Relaxed structures: Pm-3m BaSnO3(110) on Pn-3m Cu2O(110)

1 cell of BaSnO3(110) on 1 of Cu2O(110), with [001] along [001]; the film is strained by +2.8% and +2.8% in the plane and −1.5% along its normal. The learned potential PET-MAD placed the film on the substrate, for up to three pairs of terminations. DFT then relaxed up to 6 Å on each side of the interface, with the rest of the substrate held and the rest of the film rigid, and the same atoms of each slab alone.

The interface (7 Ba, 32 Cu, 37 O and 7 Sn atoms), relaxed in r2SCAN+rVV10:
83
Lattice="4.2398 0 0 0 5.996 0 0 0 57.6" pbc="T T F"
Cu 1.817 3.002 7.156
O 2.245 0.005 7.838
O 0.049 3.002 7.809
Cu 3.363 1.411 7.967
Cu 3.365 4.595 7.971
Cu 1.143 0.005 9.285
Cu 0.923 2.997 9.472
O 0.05 0.005 10.785
Cu 3.24 1.518 10.828
Cu 3.244 4.486 10.822
O 2.153 3.004 10.851
Cu 1.06 0 12.307
Cu 1.06 2.998 12.307
O 2.12 0 13.806
Cu 3.18 1.499 13.806
O 0 2.998 13.806
Cu 3.18 4.497 13.806
Cu 1.06 0 15.305
Cu 1.06 2.998 15.305
O 0 0 16.804
Cu 3.18 1.499 16.804
O 2.12 2.998 16.804
Cu 3.18 4.497 16.804
Cu 1.06 0 18.303
Cu 1.06 2.998 18.303
O 2.12 0 19.802
Cu 3.18 1.499 19.802
O 0 2.998 19.802
Cu 3.18 4.497 19.802
Cu 1.06 0 21.301
Cu 1.06 2.998 21.301
O 0 0 22.8
Cu 3.18 1.499 22.8
O 2.12 2.998 22.8
Cu 3.18 4.497 22.8
Cu 1.06 0 24.299
Cu 1.06 2.998 24.299
O 2.219 0.008 25.702
Cu 3.267 1.521 25.728
Cu 3.262 4.487 25.751
O 0.104 3.005 25.874
Cu 0.911 0.03 26.996
Cu 0.921 2.984 27.559
O 3.845 0.001 28.305
Cu 2.841 1.52 28.648
Cu 2.892 4.403 28.598
O 1.859 2.965 29.158
Cu 0.967 5.844 29.517
O 2.172 5.4 30.826
Ba 0.084 3.917 31.921
Sn 2.222 0.886 32.15
O 0.088 1.1 32.11
O 2.202 2.607 33.266
O 2.22 5.527 33.627
O 0.09 3.891 34.882
Sn 2.21 3.925 34.919
Ba 0.094 0.917 34.979
O 2.21 2.415 36.359
O 2.21 5.413 36.359
O 0.09 0.916 37.795
Sn 2.21 0.916 37.795
Ba 0.09 3.914 37.795
O 2.21 2.415 39.231
O 2.21 5.413 39.231
Ba 0.09 0.916 40.667
O 0.09 3.914 40.667
Sn 2.21 3.914 40.667
O 2.21 2.415 42.103
O 2.21 5.413 42.103
O 0.09 0.916 43.539
Sn 2.21 0.916 43.539
Ba 0.09 3.914 43.539
O 2.21 2.415 44.975
O 2.21 5.413 44.975
Ba 0.088 0.944 46.367
O 0.091 3.893 46.433
Sn 2.21 3.926 46.424
O 2.213 5.568 47.64
O 2.21 2.62 48.09
Sn 2.21 0.873 49.185
O 0.089 1.158 49.21
Ba 0.088 4.128 49.439
O 2.209 5.372 50.435

The strained slab of Pm-3m BaSnO3(110) alone (7 Ba, 21 O and 7 Sn atoms), relaxed in r2SCAN+rVV10:
35
Lattice="4.2398 0 0 0 5.996 0 0 0 33.6" pbc="T T F"
O 2.194 5.378 7.03
Ba 0.074 4.118 8.02
Sn 2.194 0.865 8.282
O 0.074 1.135 8.269
O 2.194 2.599 9.397
O 2.195 5.554 9.825
O 0.075 3.895 11.042
Sn 2.194 3.919 11.04
Ba 0.074 0.94 11.092
O 2.195 2.413 12.492
O 2.195 5.411 12.492
O 0.075 0.914 13.928
Sn 2.195 0.914 13.928
Ba 0.075 3.912 13.928
O 2.195 2.413 15.364
O 2.195 5.411 15.364
Ba 0.075 0.914 16.8
O 0.075 3.912 16.8
Sn 2.195 3.912 16.8
O 2.195 2.413 18.236
O 2.195 5.411 18.236
O 0.075 0.914 19.672
Sn 2.195 0.914 19.672
Ba 0.075 3.912 19.672
O 2.195 2.413 21.108
O 2.195 5.411 21.108
Ba 0.073 0.943 22.499
O 0.075 3.892 22.565
Sn 2.194 3.925 22.557
O 2.197 5.566 23.773
O 2.194 2.619 24.223
Sn 2.194 0.872 25.318
O 0.074 1.157 25.343
Ba 0.072 4.127 25.572
O 2.193 5.371 26.568
